Relaxed structures from a DFT study of these cases:
- the reaction O-H* + SiMe3(NMe2) → O-SiMe3* + HNMe2 (SiMe3(NMe2) = (dimethylamino)trimethylsilane) on methylated amorphous SiO2 (a model of SiOCH), with 2.8 Si-CH3 and 1.4 OH per nm²
- (dimethylamino)trimethylsilane adsorbed on methylated amorphous SiO2 (a model of SiOCH), with 2.8 Si-CH3 and 1.4 OH per nm²

They can include metastable forms and reference structures, such as a clean host or a free molecule. Learned potentials proposed many of the starting structures, and made any amorphous part.

A slab (C7H28O56Si30), relaxed in r2SCAN+rVV10 with the first 34 atoms held:
121
Lattice="12.0481 0 0 -0.1842 12.0409 0 0 0 32.5" pbc="T T F"
H 6.495 8.504 6
H 1.397 2.37 6.221
H 5.891 4.253 6.189
H 11.44 11.547 6.236
O 0.269 11.59 6.618
O 0.771 2.226 6.933
O 8.161 3.645 7.092
H 10.634 4.226 7.212
Si 6.606 3.958 7.436
Si 6.571 8.685 7.449
Si 0.771 0.764 7.654
O 7.192 10.182 7.744
H 2.94 4.14 7.884
Si 9.444 3.98 8.027
O 5.941 2.668 8.148
O 7.549 7.546 8.092
O 5.076 8.57 8.086
O 2.237 0.405 8.21
O 6.488 5.182 8.481
O 9.145 0.083 8.704
O 11.695 0.874 8.784
O 9.067 5.368 8.81
O 3.884 10.753 8.875
O 9.703 2.679 8.951
Si 7.654 6.183 8.968
Si 7.948 10.878 9.001
Si 3.326 0.06 9.347
Si 10.2 1.178 9.301
Si 4.285 9.267 9.312
O 8.806 9.659 9.647
O 2.968 8.441 9.835
O 6.863 11.426 10.101
O 5.329 9.28 10.562
O 2.308 11.819 10.685
Si 3.016 4.298 9.331
O 3.011 5.893 9.471
O 4.473 1.164 9.662
Si 5.367 2.514 9.671
O 4.385 3.746 9.99
O 1.803 3.598 10.15
O 7.306 6.462 10.517
Si 2.848 7.024 10.582
O 6.533 2.625 10.815
O 10.326 1.087 10.902
Si 9.203 9.479 11.211
O 1.407 6.795 11.294
O 11.726 3.265 11.536
O 10.684 10.022 11.473
O 4.133 7.034 11.586
Si 1.297 3.316 11.665
O 9.019 7.966 11.719
Si 7.095 11.467 11.715
Si 10.467 2.337 11.922
O 9.039 3.159 11.862
Si 4.968 8.403 11.919
Si 7.582 2.411 12.038
Si 7.674 7.091 11.952
Si 2.003 0.296 12.132
O 7.939 0.846 12.062
O 8.178 10.35 12.096
O 1.964 1.929 12.212
O 0.313 11.832 12.328
O 6.408 7.965 12.517
O 1.686 4.575 12.643
O 5.866 11.27 12.745
Si 1.158 6.121 12.756
Si 11.434 10.604 12.778
O 3.977 9.251 12.87
O 8 5.966 13.039
O 0.275 9.355 13.286
O 2.734 11.619 13.261
O 10.758 1.822 13.409
O 11.699 6.126 13.365
O 7.088 2.752 13.546
H 9.219 3.891 13.748
O 1.932 7.171 13.744
O 10.396 11.235 13.869
Si 3.354 10.285 13.957
Si 1.136 8.48 14.346
Si 5.966 11.245 14.411
Si 10.339 0.698 14.493
O 9.174 4.285 14.63
Si 8.503 5.776 14.578
H 7.054 9.106 14.688
H 8.274 10.371 14.737
O 8.791 0.996 14.848
O 6.238 0.723 14.938
Si 7.396 1.855 14.914
Si 11.301 6.483 14.943
O 2.265 9.501 14.881
O 4.529 10.721 14.95
O 9.711 6.814 14.961
C 7.265 10.114 15.047
H 6.23 5.477 15.44
O 0.061 7.859 15.386
C 7.107 6.054 15.738
H 6.835 7.111 15.725
O 11.273 0.878 15.775
H 11.401 4.178 15.801
H 0.875 5.053 16.063
C 11.834 5.139 16.079
H 7.22 10.103 16.139
C 7.263 2.764 16.5
H 6.363 3.378 16.538
H 8.129 3.387 16.703
H 1.554 11.329 16.683
H 7.367 5.792 16.764
H 10.805 9.978 16.762
H 11.539 5.372 17.105
H 1.923 0.973 17.174
Si 11.604 0.285 17.286
H 7.176 2.011 17.288
C 1.394 0.043 17.393
H 9.422 10.87 17.405
C 10.501 10.721 17.504
H 11.519 2.52 18.329
H 9.941 1.735 18.402
H 1.51 11.757 18.392
C 11.015 1.566 18.503
H 10.685 10.293 18.492
H 11.211 1.266 19.535

A slab (C9H35NO56Si30), relaxed in r2SCAN+rVV10 with the first 34 atoms held:
131
Lattice="12.0481 0 0 -0.1842 12.0409 0 0 0 32.5" pbc="T T F"
H 6.495 8.504 6
H 1.397 2.37 6.221
H 5.891 4.253 6.189
H 11.44 11.547 6.236
O 0.269 11.59 6.618
O 0.771 2.226 6.933
O 8.161 3.645 7.092
H 10.634 4.226 7.212
Si 6.606 3.958 7.436
Si 6.571 8.685 7.449
Si 0.771 0.764 7.654
O 7.192 10.182 7.744
H 2.94 4.14 7.884
Si 9.444 3.98 8.027
O 5.941 2.668 8.148
O 7.549 7.546 8.092
O 5.076 8.57 8.086
O 2.237 0.405 8.21
O 6.488 5.182 8.481
O 9.145 0.083 8.704
O 11.695 0.874 8.784
O 9.067 5.368 8.81
O 3.884 10.753 8.875
O 9.703 2.679 8.951
Si 7.654 6.183 8.968
Si 7.948 10.878 9
Si 3.326 0.06 9.346
Si 10.2 1.178 9.301
Si 4.285 9.267 9.312
O 8.806 9.659 9.647
O 2.968 8.441 9.835
O 6.863 11.426 10.101
O 5.329 9.28 10.562
O 2.308 11.819 10.685
Si 3.009 4.297 9.328
O 3.007 5.892 9.462
O 4.473 1.164 9.664
Si 5.364 2.518 9.668
O 4.376 3.745 9.989
O 1.795 3.596 10.145
O 7.304 6.468 10.513
Si 2.845 7.021 10.575
O 6.539 2.65 10.796
O 10.32 1.085 10.905
Si 9.189 9.495 11.223
O 1.4 6.787 11.279
O 11.727 3.243 11.544
O 10.652 10.059 11.531
O 4.132 7.026 11.578
Si 1.296 3.306 11.661
O 9.016 7.976 11.721
Si 7.078 11.478 11.715
Si 10.467 2.318 11.945
O 9.044 3.153 11.888
Si 7.675 7.093 11.947
Si 4.973 8.391 11.91
O 7.919 0.86 12.037
Si 7.572 2.425 12.029
Si 1.999 0.292 12.128
O 8.149 10.353 12.104
O 1.979 1.926 12.209
O 0.306 11.849 12.332
O 6.408 7.959 12.518
O 1.677 4.568 12.638
Si 1.142 6.111 12.738
O 5.846 11.296 12.746
Si 11.426 10.636 12.827
O 3.989 9.245 12.86
O 7.999 5.956 13.021
O 11.681 6.123 13.341
O 0.285 9.381 13.298
O 2.718 11.598 13.263
O 10.771 1.818 13.437
O 7.031 2.775 13.519
H 9.221 3.888 13.735
O 1.917 7.154 13.729
Si 3.356 10.261 13.946
O 10.456 11.276 13.972
Si 1.131 8.466 14.333
Si 5.941 11.28 14.411
Si 10.295 0.744 14.565
O 9.16 4.277 14.618
Si 8.49 5.767 14.562
O 8.703 0.987 14.729
H 7.035 9.152 14.717
H 8.254 10.421 14.734
O 6.16 0.765 14.935
Si 7.346 1.875 14.883
Si 11.281 6.483 14.918
O 9.692 6.813 14.942
O 2.293 9.447 14.87
H 3.044 1.8 14.992
O 4.511 10.726 14.951
H 1.538 2.721 15.114
C 7.249 10.167 15.058
H 6.214 5.464 15.406
O 0.049 7.851 15.368
H 3.077 3.464 15.547
C 2.502 2.534 15.593
C 7.083 6.049 15.71
H 6.805 7.104 15.681
H 1.748 11.808 15.665
H 11.386 4.176 15.791
O 10.933 1.034 15.987
H 0.848 5.071 16.068
C 11.806 5.144 16.063
H 7.216 10.176 16.15
H 11.849 0.969 16.417
H 0.476 10.863 16.447
C 7.265 2.771 16.482
H 6.375 3.399 16.548
C 1.336 11.516 16.63
H 8.147 3.374 16.672
H 7.332 5.798 16.741
H 11.492 5.386 17.081
H 2.096 10.936 17.167
H 4.39 0.616 17.294
H 7.187 2.007 17.259
N 1.094 0.671 17.353
Si 2.304 1.966 17.356
C 3.936 1.318 17.999
H 4.644 2.137 18.145
H 0.619 3.546 18.267
H 2.242 4.227 18.338
C 1.663 3.311 18.477
H 11.51 11.674 18.456
C 0.485 0.312 18.633
H 3.819 0.812 18.961
H 0.098 1.201 19.131
H 1.008 11.85 19.306
H 1.746 3.029 19.529
